Relaxed surfaces of CoNaNi2O4 (P21/m)

Miller indices refer to the conventional cell with roughly a = 6.0 Å, b = 2.9 Å, c = 8.9 Å, beta = 109.7°. A slab's termination, or an adsorbate's site, needn't be the most stable one. Unless it was free, the lattice is the bulk crystal's, which may come from another functional.

A (001) slab (2 Co, 2 Na, 4 Ni and 8 O atoms, net moment 4 μB), relaxed in RPBE:
16
Lattice="2.9532 0 0 0 6.1529 0 0 0 21.5572" pbc="T T F"
Na 0.738 0.925 7.385
O 2.215 2.751 7.594
Co 0.738 3.994 7.649
O 2.215 5.223 7.628
Ni 2.215 2.419 9.722
Ni 2.215 5.513 9.69
O 0.738 0.874 9.778
O 0.738 3.959 9.81
O 2.215 5.498 11.748
Ni 0.738 0.885 11.835
O 2.215 2.43 11.779
Ni 0.738 3.944 11.867
O 0.738 4.234 13.93
Co 2.215 5.462 13.908
O 0.738 0.553 13.963
Na 2.215 2.378 14.172

A (001) slab with H added as an adsorbate (4 Co, 1 H, 4 Na, 8 Ni and 16 O atoms, net moment 7 μB), relaxed in RPBE with the first 16 atoms held:
33
Lattice="5.9065 0 0 0 6.1529 0 0 0 21.5572" pbc="T T F"
Na 0.738 0.925 6.135
Na 3.692 0.925 6.135
O 2.215 2.751 6.344
O 5.168 2.751 6.344
Co 0.738 3.994 6.399
Co 3.692 3.994 6.399
O 2.215 5.223 6.378
O 5.168 5.223 6.378
Ni 2.215 5.513 8.44
Ni 5.168 5.513 8.44
O 0.738 0.874 8.528
O 3.692 0.874 8.528
Ni 2.215 2.419 8.472
Ni 5.168 2.419 8.472
O 0.738 3.959 8.56
O 3.692 3.959 8.56
Ni 0.737 0.864 10.509
O 2.189 2.383 10.547
O 5.193 2.383 10.547
Ni 3.691 0.865 10.596
Ni 3.692 3.948 10.618
Ni 0.738 3.952 10.646
O 2.186 5.537 10.564
O 5.195 5.537 10.563
O 3.69 4.183 12.612
O 0.737 4.25 12.73
Co 2.235 5.445 12.771
Co 5.145 5.445 12.771
O 3.69 0.506 12.865
Na 2.23 2.398 12.913
Na 5.148 2.397 12.912
O 0.738 0.623 13.442
H 0.734 0.393 14.386

A (001) slab with H added as an adsorbate (4 Co, 1 H, 4 Na, 8 Ni and 16 O atoms, net moment 7 μB), relaxed in RPBE with the first 16 atoms held:
33
Lattice="5.9065 0 0 0 6.1529 0 0 0 21.5572" pbc="T T F"
Na 0.738 0.925 6.135
Na 3.692 0.925 6.135
O 2.215 2.751 6.344
O 5.168 2.751 6.344
Co 0.738 3.994 6.399
Co 3.692 3.994 6.399
O 2.215 5.223 6.378
O 5.168 5.223 6.378
Ni 2.215 5.513 8.44
Ni 5.168 5.513 8.44
O 0.738 0.874 8.528
O 3.692 0.874 8.528
Ni 2.215 2.419 8.472
Ni 5.168 2.419 8.472
O 0.738 3.959 8.56
O 3.692 3.959 8.56
O 2.215 2.416 10.533
O 5.169 2.45 10.529
O 2.215 5.464 10.51
O 5.169 5.511 10.466
Ni 0.737 0.883 10.59
Ni 3.694 0.883 10.591
Ni 0.75 3.948 10.616
Ni 3.68 3.948 10.616
O 0.716 4.234 12.639
O 3.713 4.233 12.637
Co 5.168 5.465 12.594
O 0.728 0.553 12.677
O 3.703 0.553 12.678
Co 2.215 5.459 12.753
Na 5.169 2.377 12.948
Na 2.215 2.379 12.963
H 2.214 5.44 14.218

A (001) slab (4 Co, 4 Na, 8 Ni and 16 O atoms, net moment 8 μB), relaxed in RPBE with the first 16 atoms held:
32
Lattice="5.9065 0 0 0 6.1529 0 0 0 21.5572" pbc="T T F"
Na 0.738 0.925 6.135
Na 3.692 0.925 6.135
O 2.215 2.751 6.344
O 5.168 2.751 6.344
Co 0.738 3.994 6.399
Co 3.692 3.994 6.399
O 2.215 5.223 6.378
O 5.168 5.223 6.378
Ni 2.215 5.513 8.44
Ni 5.168 5.513 8.44
O 0.738 0.874 8.528
O 3.692 0.874 8.528
Ni 2.215 2.419 8.472
Ni 5.168 2.419 8.472
O 0.738 3.959 8.56
O 3.692 3.959 8.56
O 2.214 2.426 10.531
O 5.171 2.417 10.529
O 2.212 5.503 10.502
O 5.168 5.49 10.498
Ni 0.741 0.88 10.585
Ni 3.694 0.883 10.588
Ni 0.736 3.942 10.62
Ni 3.692 3.941 10.619
O 0.74 0.569 12.743
O 3.698 0.57 12.737
O 0.734 4.243 12.681
O 3.69 4.242 12.678
Co 2.217 5.483 12.652
Co 5.171 5.487 12.669
Na 2.216 2.397 12.929
Na 5.168 2.397 12.924
